Relaxed structures from a DFT study of interstitial H at the 30° Shockley partial in Ge (Fd-3m)

They can include metastable forms and reference structures, such as a clean host or a free molecule. Learned potentials proposed many of the starting structures, and made any amorphous part.

The defect in the dipole's cell (Ge576H, charge +1), relaxed in r2SCAN:
577
Lattice="21.4749 -19.7064 0.976 20.3655 19.7064 -0.8394 0 0 16.0607" pbc="T T T"
Ge 12.511 9.427 -0.341
Ge 28.772 10.248 -0.285
Ge 17.22 6.146 -0.167
Ge 26.494 6.959 -0.188
Ge 19.522 9.418 -0.156
Ge 26.47 9.411 -0.201
Ge 14.849 10.241 -0.223
Ge 21.842 10.232 -0.153
Ge 14.874 12.714 -0.204
Ge 24.166 13.512 -0.152
Ge 21.94 2.861 -0.051
Ge 17.276 3.685 -0.095
Ge 24.245 3.682 -0.076
Ge 24.187 6.139 -0.136
Ge 19.542 6.957 -0.138
Ge 21.851 12.693 -0.124
Ge 17.216 13.516 -0.134
Ge 17.281 15.978 -0.053
Ge 24.206 15.971 -0.083
Ge 19.621 16.808 -0.032
Ge 19.747 -0.415 0.088
Ge 15.197 0.405 0.074
Ge 22.048 0.403 0.066
Ge 19.889 -2.872 0.195
Ge 12.932 -0.429 0.153
Ge 12.968 -2.902 0.286
Ge 26.88 -2.865 0.277
Ge 29.327 -6.947 0.429
Ge 10.746 -6.305 0.458
Ge 31.662 -6.087 0.527
Ge 10.738 -3.897 0.456
Ge 31.662 -3.591 0.471
Ge 8.408 -7.025 0.578
Ge 6.141 -2.893 0.693
Ge 34.037 -2.821 0.868
Ge 6.21 -0.407 0.866
Ge 3.955 0.432 0.966
Ge 41.314 -0.427 1.108
Ge 39.032 0.413 1.174
Ge 4.235 2.89 1.202
Ge 34.299 -0.374 1.333
Ge 6.602 3.691 1.278
Ge 6.649 6.158 1.369
Ge 34.566 3.753 1.492
Ge 34.584 6.195 1.543
Ge 8.997 6.943 1.58
Ge 11.345 10.272 1.639
Ge 32.254 3.003 1.716
Ge 13.708 6.139 1.744
Ge 29.943 7.038 1.701
Ge 29.934 9.469 1.708
Ge 9.598 -0.653 1.789
Ge 11.432 2.812 1.752
Ge 13.752 3.672 1.831
Ge 27.659 6.157 1.815
Ge 16.037 6.959 1.823
Ge 16.025 9.424 1.798
Ge 18.355 10.235 1.847
Ge 25.311 10.226 1.816
Ge 25.31 12.678 1.839
Ge 18.454 2.864 1.939
Ge 25.412 2.869 1.938
Ge 20.767 3.679 1.945
Ge 27.708 3.701 1.873
Ge 20.708 6.139 1.881
Ge 23.023 6.954 1.871
Ge 22.998 9.411 1.854
Ge 18.374 12.698 1.878
Ge 20.699 13.515 1.892
Ge 23.078 16.806 1.947
Ge 30.098 -0.39 2.03
Ge 20.757 15.976 1.97
Ge 16.284 -0.419 2.135
Ge 23.229 -0.417 2.08
Ge 11.747 0.385 2.134
Ge 18.584 0.407 2.094
Ge 25.519 0.411 2.054
Ge 18.77 -16.819 2.196
Ge 21.089 -15.987 2.171
Ge 21.066 -3.69 2.215
Ge 16.421 -2.877 2.228
Ge 23.378 -2.873 2.221
Ge 21.142 -13.527 2.253
Ge 16.524 -12.693 2.31
Ge 23.466 -12.708 2.266
Ge 16.525 -10.241 2.337
Ge 23.483 -10.245 2.301
Ge 18.836 -9.423 2.298
Ge 25.811 -9.431 2.347
Ge 18.812 -6.966 2.284
Ge 25.799 -6.966 2.327
Ge 14.172 -6.166 2.349
Ge 21.125 -6.149 2.274
Ge 14.127 -3.71 2.293
Ge 28.083 -3.678 2.325
Ge 28.128 -6.144 2.408
Ge 9.58 -3.009 2.429
Ge 30.404 -2.818 2.406
Ge 32.259 0.641 2.355
Ge 30.492 -10.277 2.511
Ge 11.895 -9.461 2.461
Ge 11.88 -7.022 2.481
Ge 32.841 -6.947 2.569
Ge 7.252 -6.217 2.605
Ge 7.275 -3.777 2.648
Ge 35.19 -6.162 2.772
Ge 7.578 0.378 2.797
Ge 35.237 -3.694 2.855
Ge 37.609 -2.897 2.937
Ge 2.852 -0.427 2.967
Ge 0.574 0.417 3.03
Ge 37.912 -0.441 3.169
Ge 35.653 0.391 3.264
Ge 7.8 2.826 3.269
Ge 35.702 2.876 3.45
Ge 10.174 6.083 3.624
Ge 33.431 7.004 3.571
Ge 10.17 3.586 3.685
Ge 31.106 3.881 3.698
Ge 31.092 6.29 3.701
Ge 12.508 6.94 3.724
Ge 12.511 9.425 3.676
Ge 28.78 10.251 3.741
Ge 26.499 6.968 3.829
Ge 26.473 9.421 3.816
Ge 14.849 10.238 3.794
Ge 14.872 12.709 3.818
Ge 14.945 2.856 3.884
Ge 28.873 2.891 3.875
Ge 17.268 3.68 3.925
Ge 24.248 3.685 3.941
Ge 17.213 6.142 3.851
Ge 24.192 6.142 3.88
Ge 19.536 6.955 3.88
Ge 19.52 9.417 3.86
Ge 21.841 10.234 3.864
Ge 21.856 12.695 3.892
Ge 17.212 13.515 3.886
Ge 24.175 13.514 3.864
Ge 24.226 15.975 3.93
Ge 28.92 0.419 4.017
Ge 21.944 2.864 3.965
Ge 17.272 15.977 3.972
Ge 19.609 16.806 3.989
Ge 19.782 -0.413 4.096
Ge 26.648 -0.41 4.093
Ge 15.072 0.402 4.124
Ge 22.076 0.407 4.08
Ge 22.228 -16.816 4.173
Ge 17.636 -15.985 4.225
Ge 24.563 -15.985 4.193
Ge 17.592 -3.696 4.236
Ge 19.894 -2.871 4.211
Ge 12.764 -0.454 4.232
Ge 17.673 -13.526 4.299
Ge 24.624 -13.522 4.278
Ge 19.987 -12.704 4.269
Ge 26.962 -12.711 4.342
Ge 19.996 -10.243 4.302
Ge 22.315 -9.426 4.305
Ge 15.344 -6.974 4.345
Ge 22.295 -6.966 4.291
Ge 17.65 -6.152 4.293
Ge 24.617 -6.152 4.319
Ge 24.562 -3.692 4.252
Ge 12.97 -2.902 4.309
Ge 26.878 -2.861 4.295
Ge 13.067 -10.269 4.435
Ge 26.988 -10.241 4.369
Ge 15.367 -9.426 4.354
Ge 29.335 -6.944 4.442
Ge 29.326 -9.428 4.49
Ge 10.698 -6.172 4.484
Ge 31.674 -6.091 4.538
Ge 10.681 -3.709 4.489
Ge 31.688 -3.597 4.476
Ge 8.4 -7.011 4.601
Ge 6.185 -2.926 4.702
Ge 6.405 -0.458 4.82
Ge 34.081 -2.854 4.862
Ge 4.103 0.409 4.94
Ge 32.321 0.637 4.927
Ge 34.468 -0.422 5.235
Ge 41.259 -0.429 5.154
Ge 38.981 0.413 5.229
Ge 4.257 2.878 5.208
Ge 6.616 3.682 5.274
Ge 6.657 6.153 5.374
Ge 34.591 3.767 5.478
Ge 32.293 2.988 5.606
Ge 34.593 6.205 5.554
Ge 9.001 6.942 5.59
Ge 29.953 7.019 5.746
Ge 29.94 9.455 5.737
Ge 11.344 10.273 5.655
Ge 11.4 2.795 5.783
Ge 13.696 6.127 5.765
Ge 27.661 6.156 5.831
Ge 16.028 6.952 5.842
Ge 16.021 9.42 5.816
Ge 25.309 10.223 5.835
Ge 30.279 -0.36 5.946
Ge 13.734 3.654 5.853
Ge 27.709 3.701 5.882
Ge 20.71 6.139 5.895
Ge 23.024 6.954 5.886
Ge 22.997 9.41 5.87
Ge 18.352 10.232 5.864
Ge 18.374 12.696 5.893
Ge 25.305 12.674 5.862
Ge 20.7 13.516 5.906
Ge 18.458 2.865 5.952
Ge 25.414 2.868 5.955
Ge 20.77 3.681 5.959
Ge 20.759 15.977 5.982
Ge 23.084 16.809 5.956
Ge 16.319 -0.42 6.104
Ge 23.226 -0.416 6.113
Ge 18.608 0.409 6.081
Ge 25.518 0.411 6.096
Ge 18.763 -16.818 6.218
Ge 21.083 -15.984 6.192
Ge 21.066 -3.689 6.231
Ge 16.424 -2.878 6.235
Ge 23.378 -2.872 6.238
Ge 21.138 -13.523 6.271
Ge 16.532 -12.688 6.32
Ge 23.463 -12.701 6.285
Ge 23.485 -10.237 6.317
Ge 18.839 -9.421 6.315
Ge 18.812 -6.964 6.304
Ge 25.81 -6.955 6.341
Ge 21.125 -6.148 6.292
Ge 14.132 -3.714 6.314
Ge 28.11 -3.656 6.335
Ge 11.574 0.359 6.256
Ge 16.528 -10.237 6.352
Ge 11.896 -9.466 6.446
Ge 25.815 -9.422 6.364
Ge 11.884 -7.028 6.442
Ge 14.177 -6.17 6.357
Ge 28.142 -6.129 6.419
Ge 30.446 -2.798 6.407
Ge 30.493 -10.278 6.525
Ge 32.836 -6.947 6.59
Ge 7.244 -6.222 6.635
Ge 9.548 -2.999 6.58
Ge 7.252 -3.785 6.703
Ge 35.184 -6.166 6.793
Ge 35.229 -3.701 6.885
Ge 2.901 -0.423 6.933
Ge 7.396 0.417 6.921
Ge 37.589 -2.89 6.958
Ge 0.611 0.416 7.012
Ge 37.793 -0.423 7.208
Ge 9.531 -0.647 7.254
Ge 35.509 0.434 7.301
Ge 7.765 2.85 7.303
Ge 35.666 2.904 7.472
Ge 10.164 6.089 7.643
Ge 33.431 7.008 7.582
Ge 10.152 3.595 7.707
Ge 31.174 3.7 7.697
Ge 31.137 6.158 7.7
Ge 12.502 6.942 7.742
Ge 12.509 9.427 7.692
Ge 26.497 6.956 7.846
Ge 26.471 9.408 7.832
Ge 14.848 10.24 7.812
Ge 28.775 10.243 7.756
Ge 14.871 12.712 7.836
Ge 14.959 2.855 7.896
Ge 28.884 2.886 7.876
Ge 17.274 3.686 7.938
Ge 17.218 6.147 7.866
Ge 24.189 6.138 7.895
Ge 19.541 6.958 7.895
Ge 19.52 9.418 7.877
Ge 21.84 10.233 7.881
Ge 21.849 12.694 7.91
Ge 17.211 13.52 7.899
Ge 24.164 13.513 7.881
Ge 29.096 0.438 7.981
Ge 21.942 2.861 7.98
Ge 24.248 3.682 7.956
Ge 17.272 15.983 7.984
Ge 24.205 15.972 7.95
Ge 19.613 16.809 8.001
Ge 19.748 -0.415 8.122
Ge 26.779 -0.403 8.07
Ge 15.194 0.405 8.107
Ge 22.05 0.403 8.102
Ge 22.234 -16.817 8.183
Ge 17.617 -15.988 8.242
Ge 24.571 -15.989 8.198
Ge 19.889 -2.872 8.227
Ge 12.93 -0.43 8.186
Ge 17.666 -13.527 8.317
Ge 24.627 -13.526 8.287
Ge 19.982 -12.705 8.286
Ge 19.998 -10.244 8.318
Ge 22.317 -9.424 8.321
Ge 22.302 -6.963 8.305
Ge 17.64 -6.151 8.31
Ge 24.625 -6.146 8.332
Ge 17.585 -3.692 8.253
Ge 24.574 -3.684 8.262
Ge 12.968 -2.902 8.318
Ge 26.896 -2.857 8.303
Ge 26.966 -12.72 8.352
Ge 13.05 -10.251 8.45
Ge 26.989 -10.247 8.382
Ge 15.361 -9.433 8.37
Ge 15.334 -6.979 8.363
Ge 29.325 -9.43 8.503
Ge 29.331 -6.945 8.458
Ge 10.746 -6.306 8.491
Ge 10.738 -3.898 8.488
Ge 31.68 -3.591 8.499
Ge 8.409 -7.029 8.614
Ge 31.663 -6.085 8.556
Ge 6.14 -2.891 8.727
Ge 34.058 -2.824 8.872
Ge 6.208 -0.406 8.901
Ge 3.952 0.432 9.002
Ge 41.283 -0.425 9.145
Ge 34.226 -0.366 9.219
Ge 38.989 0.408 9.218
Ge 4.234 2.89 9.234
Ge 6.601 3.691 9.309
Ge 6.648 6.159 9.4
Ge 34.544 3.757 9.512
Ge 34.582 6.194 9.568
Ge 8.996 6.945 9.61
Ge 32.277 2.878 9.706
Ge 29.97 6.987 9.722
Ge 29.946 9.431 9.734
Ge 11.343 10.276 9.671
Ge 9.599 -0.653 9.822
Ge 11.431 2.812 9.783
Ge 13.707 6.14 9.776
Ge 27.671 6.144 9.841
Ge 16.023 9.427 9.833
Ge 25.312 10.224 9.847
Ge 13.751 3.673 9.863
Ge 27.723 3.687 9.896
Ge 20.709 6.138 9.912
Ge 16.035 6.961 9.857
Ge 23.024 6.952 9.902
Ge 22.999 9.409 9.885
Ge 18.352 10.237 9.879
Ge 18.37 12.701 9.91
Ge 25.311 12.676 9.87
Ge 20.696 13.517 9.924
Ge 30.222 -0.348 10.046
Ge 18.455 2.863 9.969
Ge 25.425 2.863 9.962
Ge 20.769 3.678 9.975
Ge 20.751 15.978 10.002
Ge 23.073 16.807 9.979
Ge 23.262 -0.416 10.099
Ge 18.584 0.406 10.125
Ge 25.568 0.405 10.063
Ge 18.758 -16.822 10.229
Ge 21.08 -15.99 10.203
Ge 21.07 -3.689 10.243
Ge 23.384 -2.873 10.248
Ge 16.284 -0.42 10.166
Ge 11.746 0.385 10.165
Ge 21.138 -13.529 10.284
Ge 16.523 -12.696 10.339
Ge 23.464 -12.709 10.297
Ge 23.483 -10.245 10.331
Ge 18.837 -9.423 10.328
Ge 18.814 -6.966 10.314
Ge 21.128 -6.148 10.303
Ge 14.126 -3.713 10.323
Ge 28.099 -3.67 10.349
Ge 16.42 -2.878 10.259
Ge 16.526 -10.243 10.367
Ge 25.812 -9.429 10.377
Ge 25.803 -6.964 10.356
Ge 14.172 -6.17 10.38
Ge 28.131 -6.138 10.436
Ge 30.414 -2.791 10.423
Ge 30.491 -10.275 10.542
Ge 11.897 -9.469 10.491
Ge 11.88 -7.028 10.511
Ge 9.58 -3.01 10.461
Ge 32.835 -6.943 10.602
Ge 7.253 -6.218 10.637
Ge 32.406 0.592 10.551
Ge 7.275 -3.778 10.68
Ge 35.181 -6.149 10.806
Ge 7.579 0.379 10.828
Ge 35.222 -3.677 10.888
Ge 37.592 -2.885 10.972
Ge 2.839 -0.426 10.999
Ge 0.555 0.417 11.062
Ge 37.826 -0.422 11.216
Ge 35.531 0.407 11.236
Ge 7.8 2.827 11.299
Ge 35.666 2.882 11.477
Ge 33.428 6.99 11.601
Ge 10.17 3.588 11.715
Ge 31.128 3.795 11.686
Ge 10.173 6.085 11.654
Ge 31.105 6.22 11.734
Ge 12.51 9.428 11.707
Ge 12.507 6.943 11.755
Ge 26.477 9.413 11.843
Ge 14.846 10.247 11.827
Ge 28.787 10.235 11.762
Ge 14.946 2.855 11.914
Ge 28.875 2.876 11.909
Ge 17.213 6.141 11.881
Ge 24.199 6.137 11.907
Ge 19.537 6.955 11.909
Ge 26.508 6.959 11.854
Ge 19.52 9.417 11.889
Ge 21.841 10.233 11.893
Ge 14.864 12.722 11.851
Ge 21.856 12.695 11.92
Ge 17.206 13.52 11.917
Ge 24.175 13.513 11.892
Ge 28.961 0.41 12.004
Ge 21.951 2.861 11.992
Ge 17.269 3.679 11.954
Ge 24.257 3.679 11.966
Ge 17.263 15.983 12.001
Ge 24.226 15.975 11.958
Ge 19.601 16.808 12.02
Ge 19.792 -0.414 12.121
Ge 26.682 -0.413 12.117
Ge 22.092 0.404 12.099
Ge 22.22 -16.817 12.204
Ge 24.558 -15.986 12.224
Ge 19.897 -2.873 12.239
Ge 15.072 0.401 12.154
Ge 17.612 -15.993 12.256
Ge 17.665 -13.533 12.331
Ge 24.621 -13.524 12.309
Ge 19.98 -12.708 12.299
Ge 19.993 -10.246 12.332
Ge 22.313 -9.428 12.334
Ge 22.295 -6.967 12.32
Ge 17.65 -6.155 12.323
Ge 24.617 -6.154 12.348
Ge 17.593 -3.697 12.266
Ge 24.564 -3.693 12.279
Ge 12.97 -2.904 12.339
Ge 26.882 -2.866 12.317
Ge 12.765 -0.455 12.262
Ge 26.959 -12.712 12.372
Ge 26.985 -10.243 12.399
Ge 15.364 -9.433 12.385
Ge 15.343 -6.979 12.375
Ge 13.065 -10.281 12.466
Ge 29.323 -9.429 12.52
Ge 29.33 -6.946 12.472
Ge 10.699 -6.177 12.513
Ge 10.681 -3.713 12.518
Ge 31.663 -3.59 12.501
Ge 8.404 -7.023 12.627
Ge 31.663 -6.084 12.57
Ge 6.184 -2.924 12.731
Ge 6.404 -0.457 12.847
Ge 34.039 -2.831 12.887
Ge 4.103 0.41 12.965
Ge 34.34 -0.384 13.249
Ge 41.232 -0.426 13.185
Ge 4.256 2.879 13.236
Ge 38.945 0.414 13.259
Ge 6.616 3.683 13.304
Ge 6.657 6.154 13.404
Ge 34.576 3.759 13.525
Ge 34.588 6.198 13.589
Ge 9.002 6.944 13.62
Ge 32.259 3.026 13.687
Ge 11.343 10.278 13.686
Ge 11.401 2.795 13.812
Ge 13.697 6.127 13.795
Ge 29.958 7.003 13.764
Ge 16.021 9.42 13.844
Ge 29.941 9.443 13.761
Ge 13.734 3.654 13.882
Ge 27.709 3.695 13.912
Ge 20.712 6.138 13.923
Ge 27.662 6.151 13.862
Ge 16.028 6.952 13.871
Ge 23.026 6.951 13.912
Ge 22.999 9.408 13.897
Ge 18.352 10.232 13.892
Ge 25.311 10.221 13.86
Ge 18.374 12.696 13.919
Ge 25.306 12.672 13.889
Ge 20.701 13.516 13.934
Ge 30.121 -0.396 14.035
Ge 18.46 2.864 13.98
Ge 25.414 2.865 13.986
Ge 20.773 3.679 13.986
Ge 20.761 15.977 14.008
Ge 23.085 16.809 13.983
Ge 16.322 -0.421 14.131
Ge 23.229 -0.418 14.138
Ge 18.613 0.407 14.106
Ge 25.523 0.407 14.113
Ge 32.302 0.641 14.071
Ge 18.748 -16.82 14.25
Ge 21.072 -15.987 14.223
Ge 21.133 -13.527 14.301
Ge 23.458 -12.704 14.315
Ge 23.48 -10.242 14.347
Ge 18.837 -9.423 14.345
Ge 18.811 -6.966 14.334
Ge 21.124 -6.15 14.321
Ge 14.132 -3.716 14.343
Ge 21.066 -3.691 14.261
Ge 16.425 -2.879 14.264
Ge 23.378 -2.874 14.266
Ge 11.575 0.359 14.285
Ge 16.526 -12.692 14.354
Ge 16.526 -10.24 14.384
Ge 25.809 -9.43 14.394
Ge 25.8 -6.965 14.372
Ge 14.177 -6.172 14.387
Ge 28.086 -3.678 14.367
Ge 30.41 -2.82 14.442
Ge 11.896 -9.472 14.476
Ge 11.884 -7.032 14.472
Ge 28.129 -6.144 14.451
Ge 30.493 -10.276 14.555
Ge 32.834 -6.94 14.618
Ge 9.548 -2.999 14.608
Ge 7.245 -6.223 14.657
Ge 7.253 -3.786 14.728
Ge 35.177 -6.14 14.826
Ge 35.212 -3.662 14.912
Ge 7.397 0.417 14.948
Ge 37.586 -2.886 14.992
Ge 2.904 -0.423 14.956
Ge 0.615 0.417 15.029
Ge 9.531 -0.647 15.281
Ge 37.791 -0.423 15.263
Ge 35.494 0.408 15.35
Ge 7.765 2.85 15.332
Ge 35.661 2.882 15.51
H 32.572 0.627 15.612
Ge 33.427 7.009 15.619
Ge 10.153 3.595 15.737
Ge 10.165 6.089 15.673
Ge 31.136 3.77 15.752
Ge 31.114 6.21 15.762
Ge 12.503 6.942 15.771
Ge 14.96 2.854 15.925
Ge 28.867 2.891 15.923
Ge 28.986 0.432 16.039
Ge 26.702 -0.411 16.134
Ge 22.235 -16.817 16.21
Ge 24.571 -15.988 16.226
Ge 17.609 -15.99 16.278
Ge 17.663 -13.53 16.349
Ge 24.627 -13.526 16.316
Ge 19.979 -12.708 16.317
Ge 19.994 -10.247 16.349
Ge 22.296 -6.967 16.336
Ge 17.64 -6.151 16.34
Ge 17.585 -3.692 16.283
Ge 24.562 -3.691 16.296
Ge 26.967 -12.72 16.382
Ge 26.988 -10.248 16.412
Ge 15.361 -9.431 16.402
Ge 22.314 -9.428 16.351
Ge 15.333 -6.978 16.393
Ge 24.618 -6.152 16.364
Ge 13.05 -10.25 16.484
Ge 29.324 -9.431 16.535
